Relaxed surfaces of CsS3Se3 (P1)

Miller indices refer to the conventional cell with roughly a = 6.1 Å, b = 5.4 Å, c = 14.5 Å, alpha = 104.0°, beta = 96.4°, gamma = 69.9°. A slab's termination, or an adsorbate's site, needn't be the most stable one. Unless it was free, the lattice is the bulk crystal's, which may come from another functional.

A (001) slab (2 Cs, 6 S and 6 Se atoms), relaxed in r2SCAN+rVV10 with the first 4 atoms held:
14
Lattice="5.4014 0 0 2.1057 5.7356 0 0 0 28.6683" pbc="T T F"
S 0.482 0.273 12.843
Cs 4.329 3.197 14.245
S 1.412 0.861 14.557
Se 1.744 4.595 16.405
S 1.629 3.325 8.123
Cs 4.468 1.079 8.598
S 6.531 3.527 10.086
S 1.886 0.447 11.318
S 2.45 2.453 11.26
Se 3.377 0.44 17.005
Se 1.007 2.684 17.638
Se 4.14 0.982 19.185
Se 1.68 3.263 19.822
Se 5.465 4.865 20.393

A (11-1) slab (6 Cs, 18 S and 18 Se atoms), relaxed in r2SCAN+rVV10 with the first 16 atoms held:
42
Lattice="6.615 0 0 -1.3273 14.1461 0 0 0 30.0561" pbc="T T F"
Cs 4.017 11.691 12.546
Cs 0.615 3.322 12.85
S 3.921 1.916 12.882
S 3.967 3.732 13.804
Se 5.76 6.828 14.035
Se 1.413 9.714 14.12
S 3.337 0.516 14.313
Se -0.796 9.101 14.738
Se 2.608 6.344 15.049
S 5.054 13.621 15.432
S 4.73 0.643 15.849
Se 0.424 5.785 15.757
Se 2.703 8.598 15.785
S 4.65 11.698 15.988
Cs 1.326 12.159 17.206
Cs 4.539 3.79 17.51
S -0.065 1.332 8.431
Cs 3.26 2.17 9.124
S -0.015 3.207 9.213
Se 1.804 6.338 9.239
Se 4.069 9.248 9.365
S 6.043 0.006 9.944
Se 1.853 8.619 9.913
Se 5.26 5.901 10.328
S 1.152 13.002 10.851
Se 3.049 5.359 10.996
Se 5.341 8.17 11.026
S 0.936 0.112 11.385
S 0.723 11.102 11.415
S 1.236 2.426 17.528
S 1.281 4.273 18.365
Se 3.052 7.275 18.739
Se 5.331 10.154 18.78
S 0.716 1.083 19.041
Se 3.114 9.558 19.412
Se -0.134 6.806 19.872
S 2.422 14.116 20.029
S 2.185 1.229 20.505
Se 4.278 6.237 20.474
Se -0.009 9.086 20.496
S 1.999 12.214 20.678
Cs 5.278 12.614 21.582

A (01-2) slab (6 Cs, 18 S and 18 Se atoms), relaxed in r2SCAN+rVV10 with the first 14 atoms held:
42
Lattice="6.1099 0 0 2.093 15.7181 0 0 0 28.664" pbc="T T F"
Se 2.216 11.938 12.731
S 3.156 5.503 13.088
S 2.284 3.67 13.251
Se 4.228 10.796 13.302
Se 3.433 8.612 13.783
Cs 4.701 14.817 13.751
S 5.623 1.082 14.075
Se 7.331 12.247 14.864
S 4.969 2.802 15.016
Cs 6.354 6.084 14.958
S 2.894 2.86 15.074
Se 6.582 10.04 15.347
S 7.733 15.278 15.436
Se 2.527 8.981 15.933
Se 6.357 9.74 8.167
S 1.349 3.324 8.598
Se 2.229 8.572 8.625
S 0.502 1.517 8.88
Se 1.42 6.363 9.131
Cs 2.831 12.8 9.249
S 5.878 14.634 9.584
Cs 4.414 3.964 10.182
Se 5.411 10.044 10.324
S 3.219 0.62 10.604
S 1.141 0.741 10.705
Se 4.671 7.824 10.811
S 5.882 13.05 10.888
Se 6.74 6.745 11.306
Se 4.063 14.238 17.341
S 4.978 7.773 17.652
S 4.165 5.902 17.831
Se 6.07 13.057 17.869
Se 5.251 10.866 18.31
Cs 4.551 1.349 18.362
S 1.413 3.18 18.507
S 0.823 4.927 19.44
Cs 1.977 8.337 19.384
Se 3.098 14.574 19.465
S 4.867 5.075 19.603
S 1.541 1.705 19.908
Se 2.337 12.322 19.957
Se 4.336 11.194 20.467

A (111) slab (6 Cs, 18 S and 18 Se atoms), relaxed in r2SCAN+rVV10 with the first 14 atoms held:
42
Lattice="6.615 0 0 -2.5602 16.1665 0 0 0 26.9861" pbc="T T F"
Se 0.603 8.902 12.267
S 2.688 3.25 12.571
S 2.185 14.06 12.594
Se 4.066 7.922 12.817
S 2.104 1.281 12.934
Se 1.882 7.057 13.074
S 2.588 15.951 13.248
Cs -0.618 4.417 13.356
Cs -1.14 13.734 13.855
Se 2.871 11.212 14.002
Se 0.662 10.354 14.153
S 3.497 0.499 14.262
S 2.734 4.202 14.372
Se 4.161 9.34 14.719
Se 3.202 11.183 8.088
S 0.791 0.048 8.431
S 5.358 5.359 8.639
Se -0.035 10.105 8.738
Se 4.365 9.322 8.958
S 4.8 3.429 9.129
S 1.221 1.884 9.155
Cs 2.063 5.802 9.572
Cs 1.541 15.98 9.72
Se -1.167 13.521 9.818
Se 3.23 12.647 9.938
S -0.307 2.609 10.333
S 5.413 6.464 10.355
Se 0.094 11.578 10.564
Se 4.485 6.633 16.435
S 0.04 0.965 16.477
S -0.554 11.77 16.725
Se 1.346 5.549 16.998
S 3.428 15.218 16.968
Se 5.753 4.683 17.182
Cs 3.295 2.025 17.387
S -0.184 13.677 17.376
Cs 2.756 11.399 17.733
S 0.02 2.069 18.184
Se 0.203 8.818 18.195
Se 4.604 8.004 18.344
S -1.83 14.446 18.353
Se 1.415 6.918 18.915

A (001) slab (2 Cs, 6 S and 6 Se atoms), relaxed in r2SCAN+rVV10 with the first 4 atoms held:
14
Lattice="5.4014 0 0 2.1057 5.7356 0 0 0 28.6078" pbc="T T F"
Se 3.694 5.283 12.263
S 1.759 3.379 14.05
Cs 4.506 1.124 14.388
S 6.646 3.55 16.019
Se 5.166 4.985 8.161
Se 1.465 0.845 8.798
Se 4.425 3.138 9.407
Se 2.246 1.427 10.942
Se 5.265 3.635 11.569
S 1.892 0.485 17.218
S 2.555 2.506 17.21
S 0.163 0.414 18.334
Cs 5.269 3.793 19.649
S 0.532 0.399 20.329

A (1-11) slab (8 Cs, 24 S and 24 Se atoms), relaxed in r2SCAN+rVV10 with the first 22 atoms held:
56
Lattice="9.4474 0 0 1.2287 14.155 0 0 0 29.5898" pbc="T T F"
Se 6.508 9.631 12.387
S 3.814 11.444 12.533
Cs 9.783 11.798 12.677
S 2.592 0.495 13.458
Cs 4.517 3.49 13.587
S 0.781 3.81 13.639
S 9.133 2.095 13.724
Se 7.604 5.702 13.954
S 0.883 0.646 14.629
Se 3.053 8.595 14.711
Se 6.769 9.202 14.707
Se 2.091 6.434 14.911
Se 5.842 7.017 14.878
S 7.802 13.702 15.14
Se 1.353 9.979 15.647
S 8.106 11.791 15.794
Cs 4.628 12.146 15.938
S 6.884 0.843 16.719
Cs 8.809 3.838 16.848
S 5.073 4.158 16.9
S 3.977 2.443 16.984
Se 2.449 6.049 17.215
Se 3.397 5.982 8.442
Se 4.139 8.183 8.358
S 8.927 12.95 8.794
Se 2.227 9.452 9.131
S 8.976 11.016 9.417
Cs 5.609 11.706 9.527
Cs 9.472 3.407 10.316
S 5.9 3.514 10.331
S 7.926 0.123 10.364
S 4.954 1.716 10.394
Se 3.425 5.432 10.721
Se 8.178 8.252 11.402
Se 2.429 8.943 11.435
S 6.134 0.401 11.455
Se 1.559 6.725 11.532
Se 7.204 6.118 11.674
S 3.485 13.353 11.889
S 5.173 0.986 17.883
Se 1.62 9.532 17.948
Se 7.319 8.91 18.018
Se 0.711 7.345 18.198
S 2.552 14.008 18.249
Se 6.4 6.743 18.279
Se 5.546 10.306 18.837
S 2.911 12.153 19.003
Cs 8.938 12.406 19.203
S 1.734 1.27 19.697
S 8.275 2.873 20.149
Cs 3.522 4.305 20.065
S 9.177 4.707 20.15
Se 6.778 6.387 20.589
S 9.567 1.513 20.996
Se 5.665 9.914 21.146
Se 4.91 7.732 21.42

A (10-1) slab (6 Cs, 18 S and 18 Se atoms), relaxed in r2SCAN+rVV10 with the first 16 atoms held:
42
Lattice="5.4014 0 0 1.4084 15.0363 0 0 0 31.7153" pbc="T T F"
S 1.759 1.857 12.787
S 4.926 9.801 13.559
S 3.996 11.612 13.612
Se 5.274 4.066 13.9
Se 4.5 6.298 14.19
S 5.4 13.003 14.278
Se 3.694 2.86 15.198
Cs 1.21 0.317 15.927
Cs 2.441 9.272 15.856
S 6.042 12.333 16.136
Se 5.258 6.758 16.404
Se 4.391 3.391 17.415
S 4.759 12.972 17.623
Se 3.608 5.619 17.654
S 5.273 14.875 18.156
S 1.63 7.783 18.928
S 3.409 11.438 8.228
S 2.507 13.244 8.213
Se 3.148 6.18 8.5
Se 2.68 8.497 8.741
S 3.753 14.661 9.073
Se 1.525 5.05 9.75
Cs 4.481 2.286 10.583
Cs 6.159 11.406 10.585
Se 3.352 8.798 11.01
S 4.053 14.18 11.079
Se 2.238 5.42 11.968
Se 1.626 7.72 12.196
S 2.604 14.981 12.315
S 6.104 9.61 18.952
Se 1.969 1.992 19.307
Se 1.179 4.239 19.608
S 2.128 10.985 19.56
Se 0.432 0.753 20.604
Cs 4.474 7.303 21.074
Cs 4.721 13.286 21.308
S 2.761 10.383 21.479
Se 1.944 4.686 21.8
Se 1.17 1.203 22.826
S 1.541 11.097 22.976
Se 0.474 3.407 23.109
S 1.954 13.023 23.418

A (10-2) slab (6 Cs, 18 S and 18 Se atoms), relaxed in r2SCAN+rVV10 with the first 21 atoms held:
42
Lattice="5.4014 0 0 -0.6973 17.879 0 0 0 32.7165" pbc="T T F"
S 3.937 13.002 12.806
Cs 0.513 15.945 13.513
Se 3.694 0.71 13.581
Se 4.5 4.292 13.652
S 4.926 7.823 14.102
S 2.653 13.165 14.416
S 3.996 9.535 14.697
S 3.167 14.82 15.496
S -0.001 10.662 15.75
Se 4.391 0.551 15.855
Se -0.143 4.066 15.903
Cs 2.441 6.629 16.134
Se 3.608 2.604 16.752
Se 1.281 16.593 17.221
S 0.641 9.465 17.321
Cs 2.618 12.408 18.028
Se -0.299 15.052 18.097
Se 1.204 0.756 18.168
S 1.63 4.286 18.618
S 4.759 9.628 18.931
S 0.7 5.999 19.212
Se 2.699 5.949 8.163
Se 1.125 4.543 9.15
Se 2.36 8.064 9.165
S 2.981 11.211 9.482
S 2.018 12.884 10.045
S 3.302 14.089 11.149
Se 2.115 4.174 11.25
Se 3.191 7.654 11.358
Cs 0.411 10.228 11.612
Se 1.538 6.252 12.28
Se 5.251 2.279 12.697
S 2.172 7.282 19.898
S -0.198 11.334 19.97
Se 1.934 0.507 20.41
Se 0.412 14.785 20.356
Cs 4.47 3.19 20.554
Se -0.259 16.818 21.29
S 3.166 6.271 21.473
Cs -0.123 8.961 22.525
S 2.137 6.278 23.258
S 2.517 7.93 24.34

A (-111) slab (8 Cs, 24 S and 24 Se atoms), relaxed in r2SCAN+rVV10 with the first 17 atoms held:
56
Lattice="9.4474 0 0 2.092 14.9565 0 0 0 29.7476" pbc="T T F"
Se 3.312 3.328 13.181
Se 2.216 7.548 13.484
S 4.684 12.706 13.55
Se 7.246 3.57 14.362
S 8.97 9.115 14.406
S 11.225 14.03 14.487
Se 1.55 4.108 14.586
Cs 5.491 9.371 14.69
S 8.665 11.119 14.651
S 2.975 12.332 14.67
Cs 4.517 0.389 14.973
Se 8.208 5.601 15.124
S 0.781 0.654 15.159
Se 2.477 6.15 15.386
Se 7.604 2.219 16.267
Se 6.508 6.439 16.57
S 8.976 11.597 16.636
Se 8.289 6.052 8.088
S 9.716 11.461 8.472
Se 9.097 8.116 8.833
Cs 6.491 12.253 8.922
S 9.846 13.392 9.094
Se 8.555 4.652 9.93
Se 7.345 8.806 10.323
S 9.954 13.591 11.131
S 4.897 0.21 11.335
Se 2.961 4.669 11.296
Se 6.771 5.293 11.327
S 4.69 10.223 11.258
Cs 10.71 10.249 11.537
S 4.298 12.195 11.583
Cs 9.454 1.679 11.968
S 5.823 1.905 11.972
Se 3.856 6.729 11.952
S 8.005 13.528 12.045
Se 7.636 7.352 12.176
S 3.804 7.963 17.423
Se 2.084 2.422 17.461
S 3.452 9.968 17.536
S 6.108 13.021 17.573
Se 5.891 2.992 17.747
Cs 9.831 8.254 17.761
S 7.246 11.287 17.751
Cs 10.981 14.184 18.062
Se 2.905 4.512 18.261
S 7.191 14.569 18.337
Se 6.772 5.051 18.443
Se 2.478 1.076 19.369
S 3.931 10.601 19.441
Se 1.073 5.109 19.605
S 10.562 11.945 20.698
Se 0.662 1.633 20.824
S 2.361 10.296 20.772
Cs 5.656 13.105 21.108
S 2.085 13.57 21.44
Se 1.361 3.795 21.505

A (21-2) slab (8 Cs, 24 S and 24 Se atoms), relaxed in r2SCAN+rVV10 with the first 18 atoms held:
56
Lattice="10.4181 0 0 4.0876 14.5384 0 0 0 29.3729" pbc="T T F"
S 8.989 11.593 12.546
Se 12.931 9.783 12.685
S 5.657 2.223 13.948
S 9.619 0.688 14.256
Se 11.491 6.004 14.343
S 5.204 4.134 14.49
Se 3.316 6.712 14.576
S 5.003 14.209 14.796
Se 2.97 9.038 14.902
Se 6.563 7.416 14.97
Cs 11.363 12.571 14.982
Cs 8.564 3.977 15.132
S 4.558 0.957 15.19
Se 6.2 9.752 15.25
S 4.48 12.337 15.425
Se 8.422 10.528 15.564
S 1.148 2.968 16.827
Se 6.982 6.749 17.222
S 3.658 1.244 8.523
S 3.385 3.146 9.157
Se 4.88 5.987 9.292
Se 4.813 8.336 9.547
Se 7.039 9.031 9.741
S 6.892 14.452 9.849
Cs 6.573 2.114 10.169
S 9.991 1.577 11.067
Se 5.456 5.368 11.503
Se 7.736 5.984 11.627
S 3.763 0.071 11.708
S 9.464 3.427 11.7
Se 7.562 8.353 11.937
S 9.54 13.437 11.897
Se 11.11 6.638 12.057
Cs 5.552 11.831 12.071
S 9.042 0.198 12.326
Se 10.744 8.97 12.276
Cs 2.397 3.1 12.548
S 5.131 1.422 17.134
S 11.148 4.921 17.25
Se 9.174 7.523 17.59
S 6.842 0.396 17.672
Se 8.816 9.844 17.829
Cs 4.001 4.771 17.878
Se 12.373 8.151 17.898
Cs 6.836 13.358 17.888
S 10.315 1.754 17.957
Se 12.062 10.524 18.128
Se 3.895 11.266 18.33
S 10.387 13.074 18.327
S 10.765 2.09 19.983
Se 2.386 7.533 20.131
Se 4.601 8.259 20.367
Se 4.513 10.597 20.543
S 2.014 1.035 20.57
Cs 12.709 13.76 20.761
S 5.682 13.653 21.095

A (100) slab (4 Cs, 12 S and 12 Se atoms), relaxed in r2SCAN+rVV10 with the first 10 atoms held:
28
Lattice="5.4014 0 0 -1.8873 14.0824 0 0 0 28.7632" pbc="T T F"
Se 3.153 9.087 12.622
Se 1.588 5.023 12.994
S -1.406 12.692 13.923
S 1.886 0.149 14.008
Se 1.502 8.51 14.212
Cs 4.506 2.95 14.636
S -0.475 10.997 14.565
Se 2.285 6.36 14.841
S 2.528 0.239 15.982
Se -0.901 7.999 16.484
S 2.15 12.304 8.296
S 3.517 13.845 8.526
S 2.98 10.559 8.863
Cs 2.44 2.507 9.094
S -1.421 14.046 10.558
Se 2.419 7.907 10.694
S -0.336 3.151 11.14
Cs 0.393 11.125 11.094
Se 3.08 5.713 11.299
S 4.53 1.213 11.514
Cs 2.359 11.269 16.728
S 1.806 3.409 16.814
Se -0.151 5.782 17.082
S 1.331 1.461 17.152
Se -0.203 9.244 18.381
Se 3.674 5.139 18.715
Se 3.713 8.533 20.052
Se 4.491 6.403 20.564

A (1-10) slab (8 Cs, 24 S and 24 Se atoms), relaxed in r2SCAN+rVV10 with the first 23 atoms held:
56
Lattice="9.4474 0 0 -3.0633 14.1872 0 0 0 31.0413" pbc="T T F"
S 0.781 2.246 12.855
Se 6.508 8.199 12.974
S -2.181 13.126 13.091
S 3.509 11.939 13.337
S 3.814 9.929 13.534
Se 7.604 4.014 13.597
Cs 0.336 10.241 13.755
Se 2.091 4.507 14.697
Se 5.842 5.081 14.798
Se 3.053 6.656 14.999
Se 6.769 7.248 15.134
S 3.821 12.837 15.171
S 3.977 0.146 15.797
Cs 8.809 1.535 15.985
S 5.073 1.834 16.109
Se 1.353 7.787 16.228
S 2.111 12.715 16.345
S -1.646 11.527 16.59
S -1.341 9.518 16.787
Se 2.449 3.603 16.85
Cs 4.628 9.83 17.009
Se 6.383 4.096 17.95
Se 0.686 4.67 18.052
Se 3.382 5.747 8.18
Se 4.046 7.942 8.589
Se 2.095 8.853 9.741
S -0.596 12.153 10.162
Se 3.508 4.735 10.272
S -0.564 10.134 10.392
Cs 5.519 10.81 10.588
Se 1.606 5.58 11.387
Se 7.271 4.914 11.465
Se -1.282 7.062 11.682
Se 2.397 7.787 11.838
S -0.391 13.117 11.983
S 9.197 0.543 12.454
Cs 4.318 2.061 12.76
Se 7.295 6.269 18.23
Se 1.612 6.829 18.365
S -1.317 12.405 18.429
S 5.241 13.981 18.997
Cs 3.681 1.133 19.253
S -0.115 1.498 19.428
Se 5.509 7.36 19.394
S 2.381 11.021 19.523
S 6.39 12.347 19.574
S 2.865 9.108 20.005
Se 6.728 3.228 20.122
Cs -0.578 9.263 20.258
S 2.899 12.262 21.094
Se 4.929 4.203 21.358
Se 5.689 6.442 21.541
Cs 7.777 0.666 22.422
S 0.193 13.836 22.358
S 1.487 12.247 22.635
S 4.251 1.393 22.684

A (101) slab (6 Cs, 18 S and 18 Se atoms), relaxed in r2SCAN+rVV10 with the first 14 atoms held:
42
Lattice="5.4014 0 0 0.2184 15.373 0 0 0 31.2491" pbc="T T F"
Se 4.5 8.495 13.441
Cs 4.506 3.122 13.61
S 1.886 0.289 14.072
S 0.7 14.201 14.567
Se 5.258 10.371 14.705
Se 5.274 6.696 14.793
S 1.759 4.337 15.54
S 1.63 12.868 15.794
S 2.528 1.108 15.87
Se 3.608 10.429 16.395
S 1.245 2.603 16.488
Se 3.694 6.739 16.564
Se 4.391 8.668 17.78
Cs 4.547 14.094 17.808
Se 2.124 6.198 8.079
Cs 2.334 0.669 8.65
S 5.506 13.327 9.045
Se 3.02 8.052 9.257
S 4.082 11.855 9.331
Se 2.977 4.424 9.355
S 4.963 1.988 10.301
S 4.878 10.429 10.528
S 0.561 14.17 10.904
Se 1.481 8.127 11.027
Se 1.58 4.438 11.265
S 4.428 0.322 11.357
Se 2.338 6.374 12.417
Cs 2.414 11.669 12.523
Se 1.131 10.771 18.793
Cs 1.279 5.505 18.851
S 3.995 2.618 19.283
S 2.586 1.182 19.8
Se 1.898 12.659 20.018
Se 1.941 8.99 20.17
S 3.97 6.723 20.778
S 3.729 15.197 21.021
S 4.7 3.472 21.056
S 3.518 5.013 21.764
Se 0.359 12.649 21.808
Se 0.397 9.008 21.952
Cs 0.874 0.868 22.779
Se 1.187 10.919 23.153

A (-112) slab (8 Cs, 24 S and 24 Se atoms), relaxed in r2SCAN+rVV10 with the first 25 atoms held:
56
Lattice="9.4474 0 0 -2.2001 16.3592 0 0 0 30.8893" pbc="T T F"
S 5.937 0.92 12.976
Se 6.705 4.42 13.065
S 0.392 13.059 13.67
S 4.678 9.371 13.833
Se 3.916 5.785 13.875
Se 7.632 6.274 14.235
Cs 1.199 9.569 14.16
Se 3.312 2.247 14.36
S 4.373 11.293 14.451
S -1.317 12.48 14.699
S 6.933 14.182 14.84
Se 2.216 6.334 15.453
Se 7.246 2.262 15.565
Cs 2.317 15.382 15.564
S -1.419 15.608 15.797
Se 1.55 2.749 15.886
S 4.684 11.388 16.491
Se 8.208 4.114 16.696
S -0.478 7.7 16.654
Cs 5.491 7.898 16.982
Se 2.477 4.603 17.056
Se 7.604 0.576 17.181
S -0.783 9.622 17.273
S 2.975 10.809 17.52
S 1.777 12.511 17.661
S 5.405 12.81 8.441
Cs 2.177 13.511 9.045
S 5.537 14.545 9.485
Se 8.222 5.704 9.991
S 0.476 11.101 10.931
Se -0.385 7.611 11.06
Cs 6.468 10.965 11.118
Se 8.464 3.993 11.548
S 5.595 14.263 11.518
S -0.027 12.941 11.643
S 2.693 15.829 12.006
S 3.632 14.03 12.349
Se 7.343 8.033 12.686
Cs 0.08 0.684 12.782
Se 2.997 3.938 12.776
Se 2.134 0.534 18.327
Se 6.509 4.551 18.277
Cs 6.626 13.651 18.355
S 2.801 13.933 18.706
Se 5.904 0.981 18.801
S -0.367 9.736 19.288
Se 3.028 2.415 19.474
Se 6.818 2.874 19.858
Se 0.108 15.26 20.02
S 7.412 9.316 20.462
Se 1.096 3.049 20.648
S 6.242 11.016 20.584
Cs 1.355 12.06 21.199
Se -1.801 15.776 21.363
S 7.228 12.498 21.56
Se 1.069 1.45 22.352

A (-112) slab (12 Cs, 36 S and 36 Se atoms), relaxed in r2SCAN+rVV10 with the first 25 atoms held:
84
Lattice="9.4474 0 0 -2.2001 16.3592 0 0 0 36.5322" pbc="T T F"
S -1.419 15.608 15.797
Se 1.55 2.749 15.886
S 4.684 11.388 16.491
Se 8.208 4.114 16.696
S -0.478 7.7 16.654
Cs 5.491 7.898 16.982
Se 2.477 4.603 17.056
Se 7.604 0.576 17.181
S -0.783 9.622 17.273
S 2.975 10.809 17.52
S 1.777 12.511 17.661
Se 6.508 4.663 18.274
Se 2.091 0.591 18.386
Cs 6.609 13.711 18.386
S 2.873 13.937 18.619
Se 5.842 1.078 18.708
S -0.471 9.716 19.312
Se 3.053 2.442 19.518
S 3.814 6.028 19.476
Cs 0.336 6.226 19.803
Se 6.769 2.932 19.878
Se 0.249 15.264 20.002
S 3.509 7.951 20.094
S 7.267 9.138 20.341
S 6.069 10.84 20.482
S 5.324 12.868 8.513
Cs 2.1 13.598 9.095
S 5.507 14.589 9.571
Se 8.207 5.828 9.963
S 0.367 11.147 10.895
Se -0.444 7.721 11.084
Cs 6.364 10.951 11.142
Se 8.5 4.088 11.483
S -0.192 12.97 11.607
S 5.56 14.296 11.595
S 2.642 15.919 11.936
S 3.562 14.15 12.415
Se 2.96 3.947 12.764
Se 7.296 8.045 12.757
Cs -0.004 0.785 12.859
S 5.777 1.097 12.888
Se 6.733 4.448 12.994
S 0.295 13.121 13.613
Se 3.834 5.846 13.812
S 4.594 9.3 13.837
Cs 1.171 9.627 14.106
Se 3.359 2.261 14.331
Se 7.642 6.253 14.272
S 4.389 11.236 14.444
S -1.32 12.479 14.74
S 6.898 14.155 14.924
Se 2.185 6.348 15.47
Se 7.235 2.264 15.575
Cs 2.278 15.412 15.563
Se 1.307 3.001 21.06
Cs 1.73 11.984 21.27
Se 4.181 15.11 21.432
S 7.166 12.257 21.456
Se -1.495 15.77 21.55
S 3.798 8.028 22.137
S 8.074 4.314 22.254
Se 7.102 0.772 22.461
Cs 4.64 4.469 22.6
Se 1.586 1.286 22.665
S 7.687 6.257 22.727
Se 4.808 13.543 23.101
S 2.056 7.55 23.173
S 1 9.333 23.424
Cs 6.108 9.999 23.898
Se -0.651 13.453 23.939
Se 5.366 1.059 24.018
S 2.14 10.605 24.529
S 8.291 6.61 24.672
Se 3.12 13.875 24.767
Se -0.014 15.418 25.088
Se -0.667 11.907 25.711
Se 3.762 15.929 25.722
Se 7.249 16.009 25.746
S 6.859 6.028 26.072
S 5.534 7.594 26.339
Se 6.653 12.386 26.7
Cs 0.559 8.648 26.887
S 6.464 9.168 27.22
Se 6.96 14.563 27.563

A (212) slab (10 Cs, 30 S and 30 Se atoms), relaxed in r2SCAN+rVV10 with the first 26 atoms held:
70
Lattice="10.4181 0 0 1.288 16.3172 0 0 0 30.3016" pbc="T T F"
S 9.933 0.055 12.86
S 8.219 1.158 13.196
S 8.313 4.938 13.228
Se 3.764 8.428 13.32
Se 10.131 11.718 13.371
Cs 1.256 4.374 13.573
S 3.159 0.689 14.047
S 4.257 2.462 14.061
Se 4.183 6.367 14.444
Se 10.589 9.625 14.416
Cs 2.654 13.577 14.401
S 6.189 13.098 14.55
Se 6.425 6.704 15.109
Se 3.4 9.886 15.166
S 6.712 14.868 15.425
S 3.804 3.434 15.793
S 4.998 15.97 15.761
Se 9.673 6.924 15.885
Se 5.622 10.214 15.937
Cs 7.165 2.87 16.138
S 10.166 0.958 16.626
S 10.355 15.502 16.612
Se 10.092 4.862 17.009
Se 6.08 8.121 16.981
Cs 8.563 12.072 16.967
S 1.68 11.594 17.115
Se 2.372 11.314 8.103
S 2.535 5.402 9.145
Se 2.723 9.29 9.292
S 4.956 16.009 9.254
Cs 0.254 0.235 9.381
S 1.589 3.599 9.412
Se 4.965 9.608 9.919
Se 2.049 12.813 9.875
S 4.233 1.451 10.091
Se 8.437 9.974 10.636
Se 4.258 13.193 10.647
S 2.623 2.486 10.868
S 2.386 6.48 10.866
Cs 5.555 5.292 11.082
S 7.7 2.202 11.478
S 8.807 3.964 11.515
Se 4.714 11.089 11.737
Se 8.734 7.918 11.751
S 10.73 14.622 11.941
Cs 7.144 15.084 11.857
Se 10.952 8.183 12.518
Se 7.958 11.389 12.464
Se 9.243 8.359 17.746
Se 1.867 5.204 17.824
S 2.193 13.353 18.013
S 10.893 14.46 18.327
S 9.711 1.924 18.362
Cs 2.714 1.463 18.568
Se 5.168 5.541 18.628
Se 1.011 8.646 18.615
S 5.857 14.068 19.09
S 7.029 15.798 19.075
Cs 4.055 10.446 19.358
S 7.472 10.059 19.645
Se 5.672 3.423 19.671
Se 1.401 6.578 19.687
Se 7.93 3.819 20.28
Se 4.981 6.936 20.523
S 7.968 11.795 20.587
S 5.261 0.576 20.723
S 6.309 13.002 20.826
Cs 8.517 0.087 21.095
Se 7.225 7.324 21.098
Se 7.723 5.217 22.143

A (1-10) slab (8 Cs, 24 S and 24 Se atoms), relaxed in r2SCAN+rVV10 with the first 27 atoms held:
56
Lattice="9.4474 0 0 -3.0633 14.1872 0 0 0 31.1911" pbc="T T F"
Se 1.55 5.493 12.905
Se -1.239 7.067 13.105
Se 2.477 7.659 13.241
S -0.471 13.248 13.277
S 9.133 0.557 13.904
Cs 4.517 1.946 14.091
S 0.781 2.246 14.215
Se 6.508 8.199 14.334
S -2.181 13.126 14.451
S 3.509 11.939 14.697
S 3.814 9.929 14.894
Se 7.604 4.014 14.957
Cs 0.336 10.241 15.115
Se 2.091 4.507 16.057
Se 5.842 5.081 16.158
Se 3.053 6.656 16.359
Se 6.769 7.248 16.494
S 3.821 12.837 16.53
S 3.977 0.146 17.157
Cs 8.809 1.535 17.345
S 5.073 1.834 17.469
Se 1.353 7.787 17.588
S 2.111 12.715 17.705
S -1.646 11.527 17.95
S -1.341 9.518 18.147
Se 2.449 3.603 18.21
Cs 4.628 9.83 18.369
S 4.604 10.862 8.618
S 4.696 12.888 8.735
Cs 1.369 11.679 8.911
Se 3.19 5.381 9.619
Se 3.989 7.556 9.872
S 4.912 0.957 10.575
S 4.828 13.59 10.659
Cs -0.011 2.619 10.888
S 5.806 2.76 10.874
Se 2.235 8.635 11.087
S -0.846 12.313 11.471
S -0.461 10.316 11.603
S 2.895 13.708 11.602
Se 3.397 4.409 11.74
Cs 5.565 10.448 11.884
Se 7.215 4.948 12.839
Se 6.478 3.942 19.433
Se 0.747 4.677 19.501
Se 7.218 6.184 19.685
Se 1.619 6.848 19.719
S -1.209 12.462 19.733
S 5.354 14.031 20.36
Cs 3.632 1.246 20.595
S -0.101 1.627 20.749
Se 5.336 7.05 20.801
S 6.569 12.497 20.984
Se 6.956 3.06 21.582
Se 5.05 4.012 22.802
Se 5.639 6.258 22.973

A (1-13) slab (8 Cs, 24 S and 24 Se atoms), relaxed in r2SCAN+rVV10 with the first 19 atoms held:
56
Lattice="9.4474 0 0 0.3655 16.2191 0 0 0 28.5503" pbc="T T F"
S 6.573 2.748 12.221
S 3.977 6.14 12.745
S 6.884 4.568 13.145
S 6.878 1.261 13.587
Cs 3.399 1.644 13.577
Se 5.905 14.673 13.633
Se 2.19 14.118 13.882
S 5.175 5.178 14.156
Se 0.49 15.762 14.182
Se 6.741 11.165 14.351
Se 4.978 12.74 14.669
S 9.365 9.306 14.824
Cs 3.654 8.992 14.904
Se 1.228 12.22 14.933
S 1.417 4.377 15.067
S 8.269 7.77 15.591
S 1.729 6.198 15.991
S 1.722 2.891 16.433
Cs 7.691 3.273 16.422
Se 3.26 11.003 8.262
Se 1.562 12.593 8.483
S 0.76 6.168 9.079
Cs 4.24 5.862 9.219
Se 2.219 9.097 9.189
S 2.445 1.156 9.491
S 9.196 4.571 9.813
S 2.642 2.981 10.442
Cs 8.606 0.142 10.73
Se 1.657 13.104 10.786
S 2.967 15.871 10.858
Se 7.285 12.52 11.004
S 0.859 3.676 11.312
Se 5.591 14.188 11.332
Se 2.413 9.569 11.486
Se 0.65 11.147 11.74
Cs 8.745 7.423 11.959
S 5.065 7.683 11.975
Se 6.352 10.647 12.09
Se 0.389 0.032 16.476
Se 4.448 1.183 16.96
S 9.465 6.809 16.999
Se 6.503 15.735 16.988
Se 1.622 12.741 17.207
S 4.23 10.961 17.58
Se 9.318 14.34 17.551
Cs 7.841 10.674 17.723
S 5.584 5.818 17.777
Se 5.299 13.809 17.779
S 3.257 9.393 18.45
S 6.119 7.64 18.61
S 5.855 4.337 19.145
Cs 2.55 5.015 19.225
Se 4.16 1.632 19.256
S 4.564 8.441 19.735
Se 3.308 15.936 19.926
Se 4.998 14.324 20.052
